Relaxed structures: Pt3Sn with Sb on 2 of 5 Sn sites

The cell and atoms relaxed within their starting symmetry. The learned potential PET-MAD chose the sites of any additives.

The crystal (Pt15Sb2Sn3), relaxed in r2SCAN:
{"group": "C2/m", "cell": {"a": 17.11, "b": 5.713, "c": 6.99, "beta": 105.83}, "sites": [["Pt", "2b", 0, 0.5, 0], ["Pt", "4f", 0.25, 0.25, 0.5], ["Pt", "4i", 0.0993, 0, 0.3971], ["Pt", "4i", 0.2, 0.5, 0.7991], ["Pt", "8j", 0.05, 0.2506, 0.6996], ["Pt", "8j", 0.1495, 0.2504, 0.1006], ["Sb", "4i", 0.1992, 0, 0.7987], ["Sn", "2a", 0, 0, 0], ["Sn", "4i", 0.0994, 0.5, 0.3993]]}
